Relaxed point defects in Al5Te3Sb3 (P2221)

Each is one defect in a periodic cell, named by the atoms that it adds and removes. Nearby atoms may have rearranged, and its site needn't be the most stable one. Unless it was free, the lattice is the bulk crystal's, which may come from another functional.

One interstitial Sb atom (Al40Sb25Te24, charge -2, atomic moments summing to 0.5 μB), relaxed in r2SCAN+rVV10:
89
Lattice="0 12.2745 0 0 6.1372 -12.1591 -17.8937 0 0" pbc="T T T"
Al -10.556 9.173 -12.147
Al -7.367 12.191 -12.14
Al -10.46 15.376 -12.144
Al -4.045 9.06 -11.985
Sb -1.835 7.676 -10.914
Te -15.048 11.132 -10.809
Sb -5.929 7.719 -10.675
Te -0.007 13.657 -10.66
Sb -12.009 13.855 -10.661
Te -2.807 16.75 -10.729
Sb -12.149 7.683 -10.61
Sb -9.006 10.721 -10.645
Sb -5.93 13.814 -10.629
Te -15.141 16.873 -10.599
Sb -8.973 16.929 -10.616
Te -2.761 10.969 -10.498
Te -16.555 7.94 -10.161
Al -3.966 6.516 -9.371
Al -14.139 9.006 -9.376
Al -10.56 6.174 -9.11
Al -7.465 9.198 -9.116
Al -10.612 12.204 -9.134
Al -13.586 15.316 -9.121
Al -1.28 15.265 -9.105
Al -7.386 15.424 -9.095
Al -4.403 12.353 -9.032
Al -1.31 9.203 -8.845
Sb -5.719 4.78 -7.784
Sb -12.282 10.582 -7.801
Te -0.014 4.713 -7.654
Te -15.157 13.73 -7.678
Sb -9.02 13.801 -7.699
Sb -12.063 4.594 -7.573
Sb -8.998 7.669 -7.577
Sb -5.928 10.738 -7.569
Te -17.766 10.847 -7.489
Te -2.781 13.738 -7.457
Te -15.03 7.517 -7.226
Te -2.798 7.605 -7.228
Al -4.391 3.153 -6.166
Al -7.369 6.093 -6.166
Al -10.643 9.215 -6.168
Al -13.563 12.211 -6.154
Al -7.55 12.265 -6.145
Al -10.471 15.323 -6.098
Al -16.631 15.351 -6.114
Al -4.432 9.194 -5.992
Al -16.596 9.196 -5.899
Al -13.483 6.012 -5.832
Te -2.794 4.676 -4.655
Te -2.8 10.789 -4.677
Sb -6.001 13.847 -4.723
Sb -8.879 4.571 -4.589
Sb -9.05 10.703 -4.608
Te -17.888 13.68 -4.621
Sb -12.03 13.762 -4.624
Sb -5.961 7.63 -4.523
Sb -11.964 7.655 -4.46
Te -15.189 4.6 -4.396
Te -0.053 7.565 -4.45
Te -15.117 10.892 -4.427
Al -4.538 12.194 -3.307
Al -13.548 2.999 -3.076
Al -1.366 2.981 -3.131
Al -13.57 9.234 -3.054
Al -10.507 12.271 -3.055
Al -7.343 3.079 -2.989
Al -10.379 6.109 -3.037
Al -4.38 6.09 -3.04
Al -7.506 9.179 -3.042
Al -1.348 9.233 -2.993
Te -2.998 1.346 -1.827
Te -15.116 1.435 -1.662
Te -15.167 7.627 -1.696
Sb -12.002 4.59 -1.602
Sb -5.93 10.734 -1.568
Sb -8.974 1.544 -1.535
Te -0.218 4.586 -1.472
Te -2.799 7.553 -1.471
Sb -12.035 10.745 -1.516
Te -0.03 10.872 -1.501
Sb -5.719 4.505 -1.397
Sb -8.93 7.63 -1.447
Al -13.452 6.303 -0.184
Al -16.406 3.228 -0.121
Al -4.4 9.127 -0.07
Al -7.433 0.014 -0.009
Al -16.647 9.175 -0.031
Al -13.599 12.262 0

One interstitial Al atom (Al41Sb24Te24, charge +3), loosely relaxed in r2SCAN+rVV10:
89
Lattice="0 12.2745 0 0 6.1372 -12.1591 -17.8937 0 0" pbc="T T T"
Te -0.097 7.595 -10.764
Te -2.756 16.995 -10.764
Sb -11.991 7.688 -10.668
Sb -5.84 7.68 -10.688
Sb -8.922 10.751 -10.667
Te -2.709 10.814 -10.743
Sb -12.023 13.797 -10.668
Sb -5.819 13.809 -10.673
Te -15.03 16.868 -10.712
Sb -8.926 16.877 -10.669
Te -15.163 10.851 -10.584
Te -17.86 13.705 -10.615
Al -16.528 6.144 -9.155
Al -13.499 9.291 -9.234
Al -1.392 15.319 -9.235
Al -4.347 6.145 -9.145
Al -10.435 6.151 -9.148
Al -7.366 9.222 -9.15
Al -1.388 9.23 -9.055
Al -10.452 12.282 -9.145
Al -4.293 12.279 -9.146
Al -13.489 15.28 -9.059
Al -7.367 15.345 -9.146
Te -17.863 10.855 -7.682
Te -15.158 13.731 -7.707
Sb -11.986 4.614 -7.626
Sb -5.842 4.608 -7.605
Te -15.026 7.694 -7.587
Sb -8.923 7.694 -7.623
Sb -12.029 10.772 -7.624
Sb -5.823 10.755 -7.619
Sb -8.924 13.819 -7.625
Te -0.089 4.698 -7.545
Te -2.755 7.562 -7.52
Te -2.706 13.738 -7.542
Al -4.296 3.075 -6.094
Al -7.395 6.145 -6.098
Al -10.482 9.214 -6.109
Al -4.307 9.224 -6.084
Al -13.578 12.276 -6.093
Al -7.386 12.278 -6.108
Al -10.46 15.33 -6.083
Al -16.478 3.05 -6.039
Al -13.478 6.064 -6.024
Al -16.749 9.285 -6.011
Te -2.72 10.842 -4.674
Sb -8.934 4.611 -4.573
Te -2.732 4.689 -4.643
Te -0.023 7.554 -4.564
Sb -12.031 7.701 -4.554
Sb -5.844 7.677 -4.588
Sb -8.939 10.747 -4.593
Te -0.005 13.74 -4.635
Sb -12.052 13.814 -4.579
Sb -5.835 13.806 -4.595
Te -15.16 4.735 -4.471
Te -15.175 10.845 -4.512
Al -13.572 3.084 -3.062
Al -7.366 3.078 -3.066
Al -1.28 3.076 -3.066
Al -10.471 6.148 -3.055
Al -4.31 6.157 -3.062
Al -13.62 9.222 -3.066
Al -7.39 9.215 -3.067
Al -1.327 9.215 -3.068
Al -10.471 12.289 -3.08
Al -4.308 12.271 -3.075
Te -15.168 1.431 -1.664
Sb -8.933 1.546 -1.557
Te -15.174 7.584 -1.633
Sb -12.034 10.744 -1.579
Te -0.019 10.879 -1.578
Te -2.729 1.459 -1.489
Sb -12.047 4.625 -1.548
Sb -5.833 4.624 -1.538
Te -0.018 4.692 -1.494
Te -2.722 7.585 -1.462
Sb -8.942 7.689 -1.539
Sb -5.842 10.754 -1.548
Al -13.486 0.108 -0.112
Al -16.484 3.115 -0.089
Al -16.756 9.136 -0.137
Al -4.307 9.204 -0.052
Al -10.458 3.102 -0.049
Al -4.296 3.075 -0.042
Al -13.579 6.161 -0.039
Al -7.385 6.156 -0.026
Al -10.487 9.226 -0.026
Al -7.393 12.284 -0.035

One interstitial Al atom (Al41Sb24Te24, charge +2, atomic moments summing to 0.2 μB), loosely relaxed in r2SCAN+rVV10:
89
Lattice="0 12.2745 0 0 6.1372 -12.1591 -17.8937 0 0" pbc="T T T"
Te -0.068 7.599 -10.765
Te -2.751 16.999 -10.763
Sb -11.987 7.686 -10.663
Sb -5.841 7.678 -10.684
Sb -8.927 10.751 -10.666
Te -2.711 10.82 -10.746
Sb -12.031 13.803 -10.655
Sb -5.821 13.811 -10.674
Te -15.004 16.883 -10.707
Sb -8.931 16.875 -10.671
Te -15.148 10.874 -10.615
Te -17.849 13.713 -10.612
Al -13.531 9.286 -9.251
Al -16.511 6.148 -9.155
Al -1.38 15.321 -9.231
Al -10.444 6.149 -9.147
Al -4.346 6.141 -9.143
Al -7.376 9.217 -9.149
Al -1.378 9.232 -9.067
Al -10.464 12.283 -9.145
Al -4.295 12.282 -9.144
Al -7.378 15.341 -9.147
Al -13.523 15.269 -9.041
Te -17.857 10.85 -7.683
Te -15.155 13.7 -7.683
Sb -11.991 4.611 -7.629
Sb -5.846 4.606 -7.605
Te -15.006 7.686 -7.586
Sb -8.931 7.692 -7.619
Sb -12.041 10.765 -7.638
Sb -5.826 10.753 -7.619
Sb -8.932 13.818 -7.624
Te -0.063 4.687 -7.544
Te -2.753 7.566 -7.526
Te -2.705 13.738 -7.539
Al -7.4 6.145 -6.097
Al -10.505 9.209 -6.114
Al -4.304 9.225 -6.083
Al -13.573 12.274 -6.089
Al -7.394 12.276 -6.109
Al -10.472 15.333 -6.087
Al -4.298 15.348 -6.093
Al -13.497 6.055 -6.031
Al -16.72 9.279 -6.017
Al -16.461 15.312 -6.024
Te -2.714 10.845 -4.671
Sb -8.937 4.61 -4.575
Te -2.734 4.69 -4.642
Te -0.014 7.557 -4.564
Sb -12.039 7.689 -4.557
Sb -5.843 7.676 -4.587
Sb -8.947 10.741 -4.598
Te -0.009 13.731 -4.625
Sb -12.044 13.811 -4.574
Sb -5.838 13.802 -4.595
Te -15.15 4.74 -4.469
Te -15.16 10.846 -4.511
Al -13.579 3.081 -3.067
Al -7.375 3.074 -3.068
Al -1.276 3.076 -3.067
Al -10.478 6.148 -3.058
Al -4.309 6.159 -3.058
Al -13.619 9.22 -3.066
Al -7.399 9.212 -3.069
Al -1.315 9.213 -3.065
Al -10.477 12.285 -3.076
Al -4.309 12.27 -3.075
Te -15.154 1.433 -1.675
Sb -8.94 1.546 -1.556
Sb -12.044 4.624 -1.553
Te -15.158 7.593 -1.632
Sb -12.043 10.755 -1.57
Te -0.015 10.875 -1.569
Te -2.734 1.461 -1.488
Sb -5.839 4.624 -1.54
Te -0.021 4.703 -1.507
Te -2.718 7.584 -1.457
Sb -8.949 7.689 -1.537
Sb -5.847 10.754 -1.548
Al -13.503 0.129 -0.111
Al -16.466 3.127 -0.111
Al -13.571 6.177 -0.051
Al -16.72 9.152 -0.119
Al -4.306 9.207 -0.052
Al -10.469 3.098 -0.045
Al -4.301 3.076 -0.042
Al -7.393 6.157 -0.025
Al -10.504 9.222 -0.025
Al -7.401 12.286 -0.034

Al in place of one Te atom (Al41Sb24Te23, charge +1), relaxed in r2SCAN+rVV10:
88
Lattice="0 12.2745 0 0 6.1372 -12.1591 -17.8937 0 0" pbc="T T T"
Al -10.54 15.316 -12.154
Al -7.403 6.148 -12.13
Al -4.367 9.307 -12.083
Al -7.388 12.32 -12.134
Al -16.582 15.379 -12.127
Al -4.227 15.375 -12.128
Al -0.712 7.528 -11.415
Te -15.234 10.626 -10.698
Te -2.757 10.832 -10.665
Sb -12.02 7.674 -10.645
Sb -5.845 7.674 -10.605
Sb -8.928 10.761 -10.627
Te -17.871 13.728 -10.634
Sb -12.107 13.774 -10.629
Sb -5.795 13.839 -10.628
Sb -8.959 16.857 -10.645
Te -15.145 17.03 -10.584
Te -2.688 17.045 -10.627
Al -1.503 8.855 -9.247
Al -13.607 9.189 -9.151
Al -10.48 6.139 -9.125
Al -7.389 9.229 -9.084
Al -10.496 12.284 -9.115
Al -4.295 12.304 -9.07
Al -13.63 15.349 -9.122
Al -7.39 15.338 -9.121
Al -1.211 15.357 -9.08
Al -4.358 6.135 -9.032
Te -0.043 10.556 -7.895
Te -15.156 7.552 -7.714
Te -15.195 13.708 -7.688
Sb -12.037 4.588 -7.627
Te -17.867 4.75 -7.576
Sb -8.947 7.678 -7.585
Sb -12.069 10.743 -7.634
Sb -5.819 10.755 -7.556
Sb -8.909 13.789 -7.596
Sb -5.87 4.568 -7.548
Te -2.679 13.732 -7.502
Te -2.802 7.483 -7.373
Al -16.652 9.155 -6.155
Al -16.587 3.084 -6.077
Al -4.251 3.07 -6.056
Al -13.568 6.123 -6.109
Al -7.395 6.15 -6.055
Al -10.515 9.22 -6.085
Al -13.59 12.28 -6.103
Al -10.464 15.339 -6.111
Al -4.299 9.219 -6.017
Al -7.36 12.283 -6.033
Sb -8.941 4.598 -4.558
Te -2.726 4.736 -4.617
Sb -12.06 7.67 -4.566
Sb -8.934 10.738 -4.555
Te -15.202 10.799 -4.578
Te -2.682 10.856 -4.617
Te -17.88 13.726 -4.55
Sb -12.006 13.795 -4.604
Te -15.133 4.696 -4.491
Te -17.867 7.614 -4.476
Sb -5.851 7.685 -4.521
Sb -5.776 13.811 -4.507
Al -13.513 3.085 -3.1
Al -1.202 3.169 -3.087
Al -13.635 9.209 -3.079
Al -7.376 3.08 -3.029
Al -10.481 6.154 -3.049
Al -4.284 6.181 -3.002
Al -7.392 9.223 -3.003
Al -1.247 9.279 -2.984
Al -4.258 12.232 -2.984
Al -10.477 12.278 -3.046
Te -15.01 1.34 -1.781
Te -15.177 7.61 -1.582
Sb -12.036 10.712 -1.568
Sb -8.934 1.542 -1.515
Sb -12.03 4.625 -1.537
Te -17.858 4.706 -1.467
Sb -5.86 4.655 -1.509
Sb -8.951 7.683 -1.503
Sb -5.819 10.749 -1.461
Te -2.696 1.615 -1.377
Te -2.674 7.616 -1.408
Te -17.855 10.959 -1.444
Al -16.605 2.79 -0.234
Al -10.479 3.093 -0.001
Al -13.636 6.078 -0.007
Al -13.515 12.271 -0.04

Al in place of one Te atom (Al41Sb24Te23, charge +3), relaxed in r2SCAN+rVV10:
88
Lattice="0 12.2745 0 0 6.1372 -12.1591 -17.8937 0 0" pbc="T T T"
Al -7.433 6.133 -12.142
Al -0.686 6.667 -12.118
Al -10.48 9.225 -12.143
Al -4.352 9.246 -12.09
Al -13.674 12.167 -12.146
Al -7.366 12.321 -12.146
Al -16.478 15.32 -12.092
Al -10.536 15.289 -12.136
Te -15.295 10.558 -10.65
Te -2.704 10.845 -10.69
Te -17.886 13.733 -10.66
Sb -5.783 13.884 -10.652
Te -2.594 17.118 -10.692
Sb -12.016 7.669 -10.621
Sb -5.878 7.684 -10.623
Sb -8.923 10.782 -10.637
Sb -12.137 13.753 -10.635
Sb -8.966 16.849 -10.634
Te -15.154 17.032 -10.553
Al -10.475 6.137 -9.107
Al -4.32 6.213 -9.1
Al -13.6 9.175 -9.122
Al -7.406 9.249 -9.089
Al -10.501 12.295 -9.124
Al -4.312 12.356 -9.086
Al -13.599 15.356 -9.105
Al -7.377 15.368 -9.113
Al -1.136 15.384 -9.077
Al -1.716 9.567 -8.646
Te -15.184 7.58 -7.676
Te -15.15 13.729 -7.667
Sb -12.043 4.608 -7.601
Sb -5.806 4.621 -7.593
Sb -8.94 7.687 -7.588
Sb -12.052 10.741 -7.633
Sb -5.819 10.774 -7.579
Te -17.759 10.879 -7.65
Sb -8.932 13.823 -7.61
Te -17.841 4.76 -7.548
Te -2.682 13.792 -7.549
Te -2.713 7.539 -7.405
Al -16.557 3.072 -6.062
Al -10.483 3.073 -6.079
Al -4.256 3.097 -6.073
Al -13.592 6.122 -6.079
Al -7.391 6.148 -6.081
Al -10.516 9.21 -6.079
Al -13.543 12.287 -6.094
Al -7.401 12.295 -6.069
Al -16.566 9.191 -6.045
Al -4.345 9.228 -6.005
Sb -8.927 4.604 -4.557
Te -2.708 4.751 -4.648
Sb -12.051 7.652 -4.558
Sb -8.941 10.742 -4.565
Te -2.717 10.874 -4.648
Te -17.875 13.693 -4.573
Sb -12.02 13.804 -4.553
Sb -5.823 13.839 -4.571
Te -15.158 4.692 -4.454
Te -17.885 7.611 -4.495
Sb -5.863 7.667 -4.522
Te -15.112 10.812 -4.514
Al -13.557 3.079 -3.053
Al -1.198 3.146 -3.147
Al -1.366 9.223 -3.061
Al -4.361 12.229 -3.072
Al -7.377 3.082 -3.025
Al -10.486 6.133 -3.039
Al -4.286 6.161 -3.025
Al -13.578 9.181 -3.035
Al -7.42 9.212 -3.015
Al -10.474 12.273 -3.032
Te -15.068 1.334 -1.688
Te -15.186 7.56 -1.599
Te -17.723 10.844 -1.606
Sb -8.937 1.551 -1.513
Te -2.773 1.558 -1.528
Sb -12.044 4.605 -1.515
Sb -5.821 4.636 -1.501
Sb -8.952 7.666 -1.504
Sb -12.017 10.709 -1.533
Sb -5.848 10.753 -1.489
Te -0.022 4.595 -1.399
Te -2.678 7.6 -1.413
Al -16.73 2.697 -0.115
Al -4.224 9.271 -0.027
Al -13.506 12.26 -0.007

Al in place of one Te atom (Al41Sb24Te23, charge -1), relaxed in r2SCAN+rVV10:
88
Lattice="0 12.2745 0 0 6.1372 -12.1591 -17.8937 0 0" pbc="T T T"
Al -7.423 12.262 -12.156
Al -13.59 6.201 -12.133
Al -16.74 9.249 -12.058
Al -10.58 9.239 -12.136
Al -10.519 15.36 -12.148
Al -13.955 12.277 -11.824
Te -0.211 7.403 -10.791
Sb -5.818 7.673 -10.66
Te -2.726 10.829 -10.733
Te -17.85 13.697 -10.715
Sb -12.07 13.816 -10.651
Sb -5.854 13.793 -10.662
Te -2.749 16.878 -10.688
Sb -12.077 7.71 -10.564
Sb -8.965 10.738 -10.628
Sb -8.949 16.895 -10.638
Te -15.152 16.981 -10.566
Al -15.452 10.647 -10.376
Al -1.232 9.128 -9.25
Al -4.284 6.14 -9.126
Al -10.491 6.169 -9.114
Al -7.389 9.2 -9.129
Al -13.718 9.278 -9.102
Al -10.526 12.288 -9.113
Al -4.315 12.259 -9.139
Al -1.225 15.277 -9.121
Al -13.537 15.398 -9.127
Al -7.391 15.351 -9.131
Te -17.402 10.805 -8.141
Te -15.068 13.77 -7.657
Sb -12.016 4.636 -7.571
Sb -5.846 4.616 -7.595
Te -17.877 4.674 -7.619
Te -15.09 7.479 -7.633
Sb -8.932 7.68 -7.581
Sb -12.023 10.718 -7.578
Sb -5.851 10.741 -7.598
Sb -8.956 13.822 -7.602
Te -2.701 7.625 -7.54
Te -2.712 13.66 -7.54
Al -16.46 9.226 -6.198
Al -7.423 6.122 -6.05
Al -4.303 9.198 -6.09
Al -13.501 12.305 -6.065
Al -7.42 12.271 -6.092
Al -16.593 15.333 -6.073
Al -4.286 15.322 -6.124
Al -10.498 3.072 -6.049
Al -13.564 6.102 -5.997
Al -10.489 9.206 -6.043
Te -2.745 4.676 -4.689
Te -0.013 7.685 -4.716
Te -2.738 10.82 -4.665
Sb -5.842 7.657 -4.568
Te -0.001 13.655 -4.618
Sb -5.873 13.824 -4.599
Sb -8.999 4.629 -4.497
Sb -12.049 7.681 -4.5
Sb -8.933 10.742 -4.531
Te -15.138 10.86 -4.533
Sb -12.05 13.856 -4.479
Te -15.171 4.669 -4.444
Al -1.278 3.04 -3.118
Al -4.293 6.118 -3.06
Al -1.249 9.228 -3.067
Al -4.344 12.277 -3.092
Al -7.404 3.082 -3.035
Al -13.613 9.242 -3.02
Al -7.386 9.193 -3.026
Al -10.481 12.294 -3.016
Al -13.624 3.093 -2.926
Al -10.595 6.115 -2.919
Te -0.077 4.678 -1.602
Te -15.17 7.635 -1.604
Te -2.766 1.437 -1.523
Te -15.202 1.475 -1.537
Sb -8.968 1.58 -1.488
Sb -5.838 4.612 -1.514
Te -2.711 7.583 -1.485
Sb -8.962 7.676 -1.505
Sb -12.06 10.786 -1.508
Sb -5.844 10.75 -1.515
Te -0.036 10.882 -1.534
Sb -12.231 4.701 -1.332
Al -16.589 9.253 -0.051
Al -7.405 0.02 0
Al -4.271 3.064 -0.03
Al -4.297 9.178 -0.026

Al in place of one Te atom (Al41Sb24Te23, charge +2, atomic moments summing to 0.4 μB), relaxed in r2SCAN+rVV10:
88
Lattice="0 12.2745 0 0 6.1372 -12.1591 -17.8937 0 0" pbc="T T T"
Al -13.651 12.226 -12.155
Al -10.536 15.309 -12.151
Al -7.424 6.146 -12.138
Al -10.483 9.236 -12.144
Al -4.391 9.297 -12.097
Al -7.381 12.328 -12.134
Al -16.548 15.406 -12.076
Al -4.249 15.391 -12.144
Al -0.792 7.143 -11.651
Te -15.242 10.616 -10.663
Te -2.725 10.796 -10.716
Sb -12.012 7.674 -10.621
Sb -5.869 7.676 -10.616
Sb -8.927 10.775 -10.625
Te -17.888 13.75 -10.648
Sb -12.113 13.776 -10.623
Sb -5.774 13.833 -10.621
Sb -8.958 16.849 -10.639
Te -2.689 17.071 -10.629
Te -15.133 17.051 -10.535
Al -1.408 8.843 -9.353
Al -10.471 6.13 -9.108
Al -13.604 9.173 -9.118
Al -7.397 9.236 -9.085
Al -10.505 12.283 -9.109
Al -4.262 12.281 -9.084
Al -13.617 15.344 -9.093
Al -7.387 15.331 -9.116
Al -1.191 15.372 -9.065
Al -4.372 6.163 -9.04
Te -0.024 10.524 -7.918
Te -15.156 7.534 -7.681
Te -15.192 13.695 -7.685
Sb -12.031 4.587 -7.605
Sb -5.864 4.576 -7.558
Te -17.855 4.754 -7.552
Sb -8.944 7.681 -7.579
Sb -12.069 10.741 -7.617
Sb -5.809 10.758 -7.57
Sb -8.924 13.795 -7.593
Te -2.744 7.506 -7.458
Te -2.667 13.74 -7.517
Al -16.565 3.072 -6.075
Al -4.245 3.08 -6.069
Al -13.561 6.113 -6.079
Al -7.392 6.152 -6.056
Al -16.637 9.146 -6.132
Al -10.515 9.215 -6.074
Al -4.266 9.222 -6.061
Al -13.586 12.281 -6.088
Al -7.365 12.287 -6.05
Al -10.469 15.338 -6.084
Sb -8.942 4.608 -4.55
Te -2.711 4.76 -4.645
Sb -5.822 7.692 -4.55
Sb -8.931 10.743 -4.56
Te -15.201 10.799 -4.562
Te -2.682 10.888 -4.643
Te -17.865 13.71 -4.553
Sb -12.019 13.794 -4.573
Te -15.143 4.691 -4.471
Sb -12.06 7.668 -4.547
Sb -5.796 13.835 -4.534
Te -17.884 7.675 -4.403
Al -13.527 3.09 -3.069
Al -1.202 3.167 -3.137
Al -13.631 9.208 -3.065
Al -7.383 3.088 -3.028
Al -10.482 6.153 -3.033
Al -4.277 6.19 -3.016
Al -7.384 9.218 -3.026
Al -1.313 9.342 -2.957
Al -4.304 12.234 -3.033
Al -10.473 12.274 -3.037
Te -15.03 1.337 -1.727
Te -15.201 7.628 -1.565
Sb -12.036 10.712 -1.557
Sb -8.943 1.553 -1.512
Te -2.75 1.622 -1.46
Sb -12.041 4.63 -1.516
Sb -5.856 4.666 -1.52
Sb -8.941 7.687 -1.507
Sb -5.834 10.759 -1.476
Te -17.885 4.664 -1.441
Te -2.678 7.64 -1.4
Te -17.841 11.041 -1.384
Al -16.612 2.811 -0.193
Al -13.499 12.266 -0.008

Te in place of one Sb atom (Al80Sb47Te49, charge +1), relaxed in r2SCAN+rVV10:
176
Lattice="0 12.2745 -12.1591 0 -12.2745 -12.1591 -17.8937 0 0" pbc="T T T"
Te -2.722 -1.448 -22.87
Te -0.014 1.409 -22.791
Te -12.062 1.527 -22.786
Te -15.182 -1.437 -22.707
Al -7.379 -3.072 -21.271
Al -4.295 -0.005 -21.276
Al -10.441 -0.053 -21.227
Al -13.667 3.124 -21.216
Sb -8.952 -4.598 -19.76
Sb -12.078 -1.534 -19.765
Te -17.887 -1.421 -19.764
Te -15.18 1.431 -19.843
Sb -8.944 1.559 -19.753
Sb -5.836 -1.529 -19.748
Te -2.726 1.447 -19.687
Sb -5.832 4.611 -19.742
Al -7.402 -6.136 -18.238
Al -16.642 -3.071 -18.235
Al -10.508 -3.075 -18.232
Al -4.283 -3.07 -18.235
Al -13.6 0.002 -18.22
Al -7.399 -0.01 -18.235
Al -16.651 3.071 -18.242
Al -10.516 3.062 -18.21
Al -4.277 3.067 -18.235
Al -7.397 6.138 -18.235
Te -2.729 -7.583 -16.788
Te -2.727 -1.451 -16.789
Te -2.72 4.686 -16.79
Te -0.006 -4.72 -16.718
Sb -12.072 -4.609 -16.705
Sb -5.84 -4.609 -16.73
Sb -8.951 -1.54 -16.715
Te -17.891 1.41 -16.722
Sb -12.067 1.527 -16.691
Sb -5.841 1.53 -16.733
Sb -8.942 4.598 -16.714
Te -15.173 4.679 -16.656
Te 0.001 7.552 -16.716
Sb -12.053 7.666 -16.705
Te -15.183 -7.582 -16.647
Te -15.181 -1.45 -16.645
Al -7.38 -9.198 -15.204
Al -10.491 -6.135 -15.204
Al -4.306 -6.136 -15.2
Al -13.62 -3.066 -15.193
Al -7.382 -3.073 -15.199
Al -1.265 -3.07 -15.198
Al -10.494 -0.004 -15.191
Al -4.307 -0.006 -15.201
Al -13.624 3.071 -15.186
Al -7.38 3.066 -15.193
Al -1.253 3.069 -15.202
Al -10.494 6.134 -15.196
Al -4.295 6.134 -15.198
Te -15.184 -4.693 -13.755
Sb -12.084 -7.663 -13.697
Sb -5.837 -7.671 -13.665
Te -17.886 -7.553 -13.688
Sb -8.953 -4.598 -13.677
Sb -12.064 -1.528 -13.689
Sb -5.842 -1.532 -13.667
Te -17.892 -1.422 -13.682
Te -15.178 1.444 -13.748
Sb -8.95 1.542 -13.678
Sb -12.057 4.608 -13.69
Sb -5.834 4.608 -13.667
Te -17.886 4.719 -13.683
Te -15.173 7.593 -13.742
Sb -8.941 7.674 -13.684
Sb -5.832 10.739 -13.671
Te -2.73 -4.689 -13.61
Te -2.728 1.45 -13.62
Te -2.723 7.589 -13.609
Al -16.672 -9.213 -12.156
Al -10.461 -9.154 -12.215
Al -4.273 -9.204 -12.162
Al -13.596 -6.112 -12.158
Al -7.398 -6.135 -12.167
Al -16.637 -3.068 -12.157
Al -10.513 -3.063 -12.161
Al -4.285 -3.071 -12.16
Al -13.597 0.002 -12.157
Al -7.402 0.001 -12.16
Al -16.636 3.068 -12.159
Al -10.516 3.067 -12.157
Al -4.278 3.068 -12.159
Al -13.602 6.127 -12.16
Al -7.4 6.132 -12.157
Al -16.647 9.213 -12.167
Al -10.515 9.179 -12.157
Al -4.277 9.204 -12.156
Al -13.648 12.215 -12.212
Sb -5.824 -10.747 -10.652
Te -2.722 -7.586 -10.71
Te -2.726 -1.457 -10.708
Sb -5.837 1.529 -10.652
Te -2.727 4.691 -10.707
Sb -5.841 7.669 -10.653
Sb -8.945 10.728 -10.66
Sb -8.943 -7.676 -10.62
Te -15.171 -7.598 -10.585
Te -17.892 -4.724 -10.641
Sb -12.062 -4.595 -10.625
Sb -5.841 -4.612 -10.648
Sb -8.947 -1.54 -10.64
Te -15.176 -1.447 -10.57
Te -0.004 1.42 -10.64
Sb -12.06 1.529 -10.627
Sb -8.95 4.596 -10.64
Te -15.179 4.688 -10.566
Te -17.879 7.564 -10.63
Sb -12.067 7.656 -10.627
Al -7.358 -9.209 -9.12
Al -1.269 -9.205 -9.116
Al -10.495 -6.117 -9.123
Al -4.298 -6.137 -9.121
Al -13.624 -3.061 -9.116
Al -7.382 -3.066 -9.12
Al -1.256 -3.071 -9.118
Al -10.493 0.001 -9.124
Al -4.302 -0.001 -9.121
Al -13.619 3.067 -9.123
Al -7.382 3.069 -9.122
Al -1.262 3.07 -9.12
Al -10.495 6.133 -9.119
Al -4.305 6.138 -9.117
Al -13.622 9.188 -9.121
Al -1.266 9.206 -9.118
Te -15.178 -4.691 -7.676
Te -15.177 1.448 -7.674
Te -15.182 7.585 -7.669
Sb -12.036 -7.661 -7.601
Te -17.885 -7.552 -7.614
Sb -8.944 -4.597 -7.595
Sb -12.057 -1.526 -7.617
Sb -5.834 -1.532 -7.587
Te -17.887 -1.421 -7.6
Sb -8.948 1.54 -7.604
Sb -12.065 4.61 -7.617
Sb -5.842 4.609 -7.588
Te -0.003 4.718 -7.596
Te -2.722 -4.69 -7.531
Te -2.73 1.454 -7.53
Te -2.728 7.589 -7.528
Al -13.606 -6.13 -6.076
Al -16.637 -3.073 -6.077
Al -10.517 -3.066 -6.084
Al -4.274 -3.069 -6.079
Al -13.603 -0.005 -6.091
Al -7.4 0.001 -6.087
Al -16.637 3.066 -6.083
Al -10.513 3.073 -6.092
Al -4.285 3.071 -6.078
Al -13.6 6.134 -6.083
Sb -5.829 -4.611 -4.571
Sb -8.944 -1.544 -4.565
Te -2.72 -1.449 -4.627
Sb -12.062 1.529 -4.568
Sb -5.841 1.526 -4.569
Sb -8.953 4.595 -4.563
Te -15.177 -1.444 -4.49
Te -17.878 1.421 -4.54
Al -10.498 0.003 -3.066
Al -13.619 3.065 -3.069
Al -13.628 -3.071 -3.047
Al -7.377 -3.072 -3.045
Al -1.256 -3.07 -3.04
Al -4.299 -0.001 -3.043
Al -1.267 3.071 -3.042
Te -15.175 1.462 -1.586
Sb -12.038 -1.538 -1.538
Te -0.001 -1.407 -1.525
Te -2.725 1.448 -1.452
Sb -8.945 1.518 -1.526
Al -7.379 -0.001 0
